Relaxed structures: amorphous Ta68Hf26W6

A learned potential made each cell by melting and quenching, and DFT then relaxed it at 0 K.

A cell of the glass, with its volume free (26 Hf, 68 Ta and 6 W atoms), relaxed in r2SCAN:
100
Lattice="12.457 0 0 0 12.457 0 0 0 12.457" pbc="T T T"
Hf 1.09 2.586 0.079
Ta 10.621 6.218 0.082
Ta 12.359 10.444 0.238
Hf 7.618 3.24 0.507
Ta 5.744 0.577 0.572
Ta 2.834 4.981 0.915
Hf 0.79 7.592 0.866
Ta 10.152 1.571 1.303
Hf 7.919 6.687 1.284
Hf 7.415 9.627 1.273
Hf 10.323 8.58 1.448
W 8.068 12.296 1.384
Ta 2.535 9.907 1.596
Ta 0.122 4.827 1.674
Ta 3.28 0.447 1.933
Hf 4.752 7.551 1.853
Hf 0.578 0.167 2.124
Ta 4.868 3.271 2.206
Ta 10.307 11.403 2.191
Hf 9.526 4.315 2.462
Ta 5.091 10.64 2.667
Ta 2.362 3.181 2.859
Ta 0.157 9.665 2.902
Ta 6.566 5.227 3.043
Hf 7.118 1.886 3.057
Ta 1.961 6.817 3.195
Ta 12.078 2.683 3.324
Hf 11.623 6.758 3.558
Ta 4.721 0.741 4.003
Ta 7.739 11.282 4.016
Ta 6.547 8.226 4.054
Ta 9.571 1.48 4.157
W 3.556 8.757 4.244
Ta 4.156 5.88 4.347
Ta 2.461 11.254 4.326
Ta 8.793 6.512 4.412
Hf 10.05 9.232 4.461
Ta 1.894 1.385 4.816
Hf 11.68 11.84 4.761
Ta 7.771 3.802 5.052
Ta 10.577 4.37 5.082
Hf 1.165 4.555 5.198
Ta 4.713 3.163 5.267
W 5.391 10.61 5.286
Ta 0.554 9.255 5.441
W 11.825 1.821 5.908
Ta 6.743 1.042 5.956
Ta 6.404 5.956 6.103
Ta 2.137 7.124 6.108
Ta 11.303 6.977 6.409
Ta 8.09 8.886 6.433
W 8.85 11.752 6.45
Hf 3.85 0.249 6.802
Ta 9.211 2.314 6.849
Ta 5.063 7.995 6.799
Ta 3.157 9.834 6.829
Ta 1.058 11.843 7.081
Ta 3.724 5.002 7.189
Ta 11.053 10.255 7.227
Hf 8.875 5.447 7.447
Hf 1.721 2.609 7.466
W 11.388 3.861 7.507
Ta 6.765 3.54 7.705
Hf 6.17 10.857 7.865
Ta 0.743 8.829 8.139
Ta 0.893 5.502 8.191
Hf 10.995 0.751 8.491
Ta 4.536 2.38 8.475
Ta 9.93 8.043 8.574
Ta 7.493 0.838 8.681
Ta 7.222 8.147 8.887
Hf 2.869 7.244 8.967
Ta 9.034 10.737 9.013
Ta 2.887 11.05 9.196
Hf 5.484 5.8 9.296
Ta 9.25 3.074 9.561
Ta 1.869 1.105 9.689
Ta 10.804 5.582 9.674
Ta 4.772 9.125 9.682
Ta 0.004 11.09 9.832
Ta 12.395 3.162 9.876
Hf 2.89 4.171 10.11
Ta 5.03 0.212 10.265
Ta 6.364 2.915 10.489
Hf 8.061 5.542 10.724
Hf 11.707 8.338 10.776
Ta 6.995 10.685 10.854
Ta 1.914 9.296 11.134
Ta 8.37 0.893 11.31
Ta 0.71 5.601 11.276
Ta 8.881 8.391 11.347
Ta 11.547 0.754 11.477
Ta 6.248 7.793 11.59
Hf 3.474 7.047 11.696
Ta 9.771 11.002 11.824
Hf 2.292 12.141 11.919
Ta 3.97 2.336 12.021
Ta 10.678 3.648 12.033
Ta 4.652 10.257 12.317
Ta 5.48 5.067 12.357

A cell of the glass, with its volume free (26 Hf, 68 Ta and 6 W atoms), relaxed in r2SCAN:
100
Lattice="12.4557 0 0 0 12.4557 0 0 0 12.4557" pbc="T T T"
Ta 10.504 0.03 0.238
Hf 5.521 11.632 0.242
Ta 1.141 5.707 0.339
Ta 10.353 5.151 0.447
Ta 2.717 10.512 0.387
Hf 7.426 4.326 0.655
W 3.486 7.203 0.685
Ta 7.603 1.18 0.856
Ta 8.6 7.613 1.067
Ta 5.514 8.956 1.244
Hf 2.125 3.142 1.259
Hf 8 10.652 1.333
Ta 1.005 8.475 1.378
Ta 9.743 2.659 1.73
Ta 10.72 9.55 1.666
Hf 5.025 2.176 1.986
W 4.443 4.975 2.047
W 0.343 11.241 2.003
Ta 2.572 0.334 2.094
W 11.461 6.886 2.307
Ta 12.402 1.423 2.485
Ta 6.648 6.419 2.761
Ta 10.106 12.021 2.842
Ta 12.067 4.12 2.9
Ta 9.37 5.252 3.072
Hf 1.86 6.104 3.128
Hf 4.881 11.363 3.112
Ta 7.379 0.489 3.435
Ta 4.373 7.722 3.484
Hf 2.353 9.822 3.487
Hf 7.18 3.55 3.735
Hf 2.424 2.892 3.908
Ta 9.521 8.267 3.897
Hf 6.896 9.348 3.886
Ta 10.115 1.895 4.263
Ta 12.121 9.048 4.26
Ta 4.478 4.989 4.696
Ta 5.162 1.673 4.924
Ta 11.674 6.052 4.925
Ta 12.189 12.088 4.878
Hf 2.609 0.069 5.016
Ta 9.169 11.405 5.225
Ta 7.945 6.247 5.291
Ta 2.6 7.519 5.572
Ta 0.064 2.604 5.7
Ta 4.309 9.807 5.678
Ta 9.528 4.009 5.836
Ta 1.621 4.852 5.766
Ta 6.345 11.63 5.796
Hf 7.826 1.675 6.043
Ta 5.574 7.385 6.096
Ta 7.835 9.109 6.434
Hf 1.361 10.021 6.619
Ta 3.526 2.703 6.694
Hf 10.617 7.878 6.68
Ta 6.39 4.225 6.887
Ta 10.556 1.186 7.04
Ta 10.936 10.758 7.084
Ta 3.843 5.662 7.43
Ta 3.733 11.774 7.504
Ta 11.469 4.676 7.611
Hf 0.738 0.344 7.686
Ta 8.659 5.878 7.947
Hf 1.05 6.918 7.904
Ta 8.305 11.959 7.911
Ta 5.876 1.14 8.012
W 6.153 10.076 8.232
Ta 1.683 3.854 8.308
Ta 3.55 8.634 8.264
Ta 8.655 2.648 8.581
Hf 6.138 7.189 9.004
Hf 8.896 9.208 8.958
Ta 12.038 9.643 9.149
Ta 2.972 1.374 9.217
Ta 4.598 3.621 9.221
Ta 10.943 7.029 9.303
Ta 11.894 2.401 9.482
Ta 10.838 12.181 9.809
Hf 2.047 11.12 9.904
Ta 4.966 11.634 9.939
Ta 7.065 4.558 10.038
Ta 10.04 4.539 10.194
Hf 3.28 6.109 10.243
W 0.256 5.284 10.25
Ta 8.504 6.813 10.831
Hf 1.521 8.202 10.829
Hf 7.94 11.985 10.752
Hf 6.276 1.944 10.888
Ta 1.956 3.359 10.983
Ta 4.35 8.964 10.976
Ta 6.99 9.248 11.246
Ta 9.231 2.256 11.336
Ta 9.667 9.734 11.526
Ta 12.383 10.412 11.833
Hf 3.65 1.103 11.931
Ta 0.871 0.637 12.021
Hf 11.34 7.551 11.976
Ta 4.502 4.203 12.058
Ta 5.976 6.648 12.088
Ta 11.93 3.003 12.36

A cell of the glass, with its volume free (26 Hf, 68 Ta and 6 W atoms), relaxed in r2SCAN:
100
Lattice="12.4665 0 0 0 12.4665 0 0 0 12.4665" pbc="T T T"
Hf 7.444 10.479 0.07
Ta 10.158 11.536 0.17
Hf 0.322 0.314 0.314
Ta 2.888 11.17 0.355
Ta 12.464 3.154 0.5
Ta 9.555 8.247 0.465
Hf 10.757 5.496 0.864
Ta 4.879 9.466 0.885
W 7.861 5.644 1.097
W 2.813 4.117 1.218
Hf 5.031 5.869 1.342
Ta 10.171 1.769 1.468
Ta 5.426 0.301 1.589
Hf 2.559 7.78 1.691
Ta 7.124 8.077 2.035
Ta 11.931 8.045 2.198
Ta 2.401 0.934 2.309
Ta 7.408 2.724 2.259
Hf 0.961 10.479 2.419
Ta 8.383 12.284 2.36
Ta 4.675 2.983 2.593
Hf 0.791 5.37 2.556
Ta 9.568 9.732 2.712
Ta 3.69 10.685 2.958
Ta 11.242 12.136 3.06
Ta 9.536 6.945 3.19
Ta 6.469 10.579 3.292
Hf 9.612 4.166 3.379
Hf 12.173 2.432 3.53
Ta 6.855 5.642 3.74
Ta 3.54 5.691 3.86
Ta 4.895 8.101 3.859
Ta 2.374 3.117 4.12
Ta 1.442 7.882 4.222
Ta 9.507 1.492 4.398
Ta 6.923 1.045 4.46
Hf 4.305 0.623 4.566
Hf 11.929 5.614 4.933
Ta 12.189 10.235 4.901
Hf 1.541 0.189 5.017
Hf 7.627 8.426 5.035
Ta 9.15 11.169 5.097
Ta 4.994 3.638 5.275
Ta 10.536 8.259 5.488
Hf 3.081 9.992 5.54
Ta 7.594 3.576 5.947
Ta 9.002 5.973 5.97
Ta 6.37 11.32 6
Ta 10.277 3.363 6.232
Ta 5.679 6.27 6.152
Ta 0.527 2.914 6.35
Hf 11.403 0.388 6.375
W 3.257 7.414 6.391
Ta 2.355 5.074 6.454
Ta 3.205 2.265 6.838
Ta 0.599 8.072 6.879
Ta 5.866 1.578 7.151
Ta 8.621 0.705 7.265
Hf 5.561 9.097 7.366
Ta 1.063 10.954 7.451
Ta 8.363 9.903 7.571
Ta 10.914 10.205 7.629
Ta 11.974 5.15 7.689
Ta 3.869 11.874 7.655
Hf 5.117 4.227 8.238
W 1.395 0.981 8.288
Ta 7.318 6.706 8.321
Hf 10.42 7.362 8.515
Ta 2.9 9.146 8.468
Ta 11.349 2.37 8.641
Hf 8.997 4.348 8.762
Ta 6.462 11.769 8.816
Hf 1.82 3.79 9.007
Ta 4.602 7.018 9.078
Ta 1.513 6.577 9.215
Ta 0.361 9.191 9.528
Ta 4.053 1.742 9.561
Hf 7.285 2.108 9.734
Ta 7.534 8.986 9.918
Hf 11.827 11.969 9.863
Ta 8.892 11.896 9.961
Ta 2.278 11.609 10.249
Ta 4.755 9.947 10.344
Ta 11.502 4.63 10.458
Ta 10.192 9.517 10.478
W 6.723 5.089 10.596
W 0.822 1.989 10.678
Ta 9.059 6.384 10.946
Hf 3.867 4.872 11.031
Ta 10.406 1.693 11.121
Hf 2.667 8.273 11.307
Ta 5.326 12.418 11.322
Ta 11.893 7.359 11.415
Hf 6.117 7.54 11.715
Ta 8.791 3.642 12.147
Ta 1.235 5.439 12.056
Ta 0.055 9.93 12.225
Ta 7.875 0.91 12.32
Ta 3.088 1.682 12.291
Hf 5.749 2.958 12.3

A cell of the glass, with its volume free (26 Hf, 68 Ta and 6 W atoms), relaxed in r2SCAN:
100
Lattice="12.475 0 0 0 12.475 0 0 0 12.475" pbc="T T T"
Hf 2.928 4.968 0.19
Hf 0.784 2.883 0.276
Hf 7.852 6.617 0.34
Ta 10.94 1.229 0.361
Ta 8.599 11.847 0.466
Ta 1.096 12.208 0.523
Ta 10.84 7.822 0.72
Hf 0.822 9.278 0.665
Ta 5.859 4.263 0.931
Ta 8.66 9.237 0.958
Ta 5.959 0.902 1.114
Hf 5.15 7.195 1.296
Ta 3.605 2.371 1.504
Ta 8.504 3.748 1.833
Ta 11.079 11.19 1.793
Ta 12.351 5.817 1.893
Hf 6.032 10.23 1.947
Ta 3.343 9.437 2.089
Ta 3.414 12.24 2.155
Hf 2.263 7.037 2.361
Hf 9.386 1.201 2.798
W 1.729 4.098 2.768
Hf 9.741 6.068 2.794
Hf 0.52 1.21 2.959
W 4.234 4.866 2.972
Ta 11.334 3.561 3.051
Ta 6.258 2.744 3.317
Hf 0.966 10.774 3.32
Ta 8.496 10.949 3.264
Ta 7.838 8.268 3.479
Hf 11.063 8.726 3.548
Hf 6.887 5.606 3.591
Ta 5.78 0.126 3.796
Ta 4.815 7.79 4.062
Ta 3.556 1.949 4.391
Ta 3.706 10.766 4.496
Ta 8.689 3.516 4.746
Ta 11.05 11.491 4.711
Ta 0.154 6.368 4.837
Ta 1.893 8.633 4.875
Ta 2.88 5.801 5.1
Ta 1.158 3.174 5.213
Ta 6.405 10.213 5.195
Ta 11.053 1.768 5.301
Hf 8.259 0.315 5.414
Ta 9.66 6.776 5.379
Ta 5.101 4.47 5.744
Hf 1.389 0.151 5.864
Ta 6.906 7.432 6.039
Hf 9.052 9.675 6
Hf 11.113 4.433 6.301
Hf 6.243 2.13 6.469
Ta 11.948 9.04 6.533
Ta 4.337 8.924 6.616
Ta 4.513 12.207 6.668
W 3.285 2.366 7.07
Ta 7.593 4.8 7.226
Ta 1.882 7.461 7.274
Ta 9.295 2.389 7.385
Ta 1.88 4.661 7.514
Ta 2.219 10.268 7.484
Hf 10.242 12.225 7.483
Ta 4.618 6.431 7.653
Ta 9.168 7.336 7.884
Hf 0.095 2.221 7.953
Ta 6.69 9.318 8.146
Ta 7.281 12.104 8.151
Ta 11.974 6.542 8.283
W 2.38 0.37 8.645
Ta 0.04 11.382 8.588
Ta 5.146 4.039 8.727
Ta 10.408 9.596 8.754
Ta 9.868 4.723 8.892
W 4.913 1.249 8.992
Ta 7.477 2.184 9.315
Ta 4.54 10.983 9.282
Ta 6.925 6.862 9.38
W 3.77 8.441 9.385
Ta 0.597 8.615 9.634
Ta 2.362 6.05 9.781
Ta 2.612 2.948 9.931
Ta 0.066 4.334 10.08
Ta 9.365 0.12 10.275
Ta 10.458 2.53 10.369
Hf 8.332 9.869 10.501
Ta 0.385 0.912 10.591
Hf 9.997 7.222 10.582
Ta 1.907 10.762 10.553
Hf 7.711 4.507 10.824
Ta 5.05 5.941 11.045
Hf 6.424 12.248 11.027
Ta 5.899 8.717 11.24
Ta 5.326 2.701 11.298
Ta 3.391 0.632 11.403
Hf 11.311 10.564 11.396
Ta 0.317 6.621 11.686
Ta 2.926 7.877 11.854
Ta 8.162 2.015 12.191
Ta 4.098 10.538 12.18
Hf 10.516 4.688 12.412

A cell of the glass, with its volume free (26 Hf, 68 Ta and 6 W atoms), relaxed in r2SCAN:
100
Lattice="12.4756 0 0 0 12.4756 0 0 0 12.4756" pbc="T T T"
Ta 0.86 3.834 0.028
Hf 8.21 6.378 0.008
Ta 12.245 0.905 0.084
Hf 5.154 5.838 0.14
Ta 10.934 7.512 0.053
Ta 6.25 8.453 0.222
Ta 3.491 3.643 0.418
Ta 2.27 6.407 0.465
Ta 10.889 10.583 0.524
Ta 7.996 11.165 0.472
Ta 8.66 3.558 0.742
Ta 3.621 9.024 1.236
Ta 2.068 1.23 1.327
Ta 6.024 3.337 1.318
Hf 9.571 0.801 1.377
Ta 8.721 8.679 1.591
Ta 11.389 2.989 1.842
Ta 6.606 0.728 2.043
Ta 1.417 10.654 2.039
Ta 4.117 11.745 2.035
Ta 0.232 5.573 2.214
Ta 9.908 5.791 2.42
Ta 11.446 8.722 2.525
W 12.101 12.402 2.586
Ta 7.189 5.523 2.756
Ta 6.438 10.215 2.854
Ta 4.115 1.996 2.996
Hf 3.614 5.031 2.974
Hf 5.198 7.56 3
Ta 1.671 7.819 3.136
Hf 9.524 10.872 3.338
Ta 8.765 3.154 3.368
Ta 1.401 2.873 3.714
Ta 2.301 0.032 3.999
Ta 3.436 9.744 4.098
Ta 10.772 1.377 4.249
Ta 8.09 7.888 4.165
W 8.007 0.548 4.279
Ta 6.23 2.737 4.572
Ta 11.38 7.035 4.615
Ta 5.258 12.058 4.63
Hf 11.305 4.096 4.658
Hf 0.082 10.393 4.657
Ta 1.265 5.54 4.99
Ta 8.885 5.475 5.323
Ta 6.159 5.746 5.333
Ta 3.499 7.03 5.474
Ta 7.593 10.487 5.635
Ta 3.694 4.191 5.729
Ta 5.563 8.713 5.724
Ta 10.078 9.209 5.821
Ta 0.435 0.615 5.88
Ta 9.799 12.166 6.131
Hf 3.755 1.369 6.275
Ta 8.905 2.715 6.259
Ta 0.966 8.12 6.461
Hf 2.443 10.841 6.597
Ta 0.989 3.236 6.713
Ta 6.945 0.623 6.826
Hf 11.517 5.746 7.195
Ta 5.963 3.228 7.327
Hf 7.927 7.664 7.271
Ta 5.269 11.047 7.361
Hf 11.947 10.93 7.67
Ta 2.038 5.847 7.822
Ta 4.963 5.907 7.949
Ta 3.704 8.449 7.926
Hf 11.191 1.401 8.109
W 11.113 8.263 8.091
Ta 7.824 4.991 8.174
Ta 1.726 0.749 8.271
Hf 8.893 10.43 8.274
Ta 3.343 3.348 8.423
Ta 10.223 3.943 8.837
W 5.112 1.188 9.087
Hf 8.161 1.93 9.057
Ta 6.142 9.223 9.201
Hf 1.408 9.371 9.2
Hf 0.51 3.631 9.594
Hf 3.76 11.256 9.622
Ta 9.662 6.631 9.758
Ta 6.886 11.826 9.968
Hf 0.289 6.648 10.248
Ta 6.483 6.682 10.171
Hf 0.305 11.914 10.326
Ta 5.471 3.574 10.36
Ta 11.328 9.421 10.402
Ta 3.081 5.257 10.461
Hf 9.756 12.142 10.712
Hf 2.558 1.805 10.81
W 8.123 4.239 10.771
Hf 3.774 8.211 10.89
Hf 8.554 9.141 11.005
Ta 10.378 2.384 11.2
W 7.475 1.358 11.722
Ta 10.812 4.906 11.891
Ta 5.415 10.892 12.126
Ta 2.6 11.345 12.114
Ta 4.788 1.097 12.31
Hf 0.951 8.893 12.333
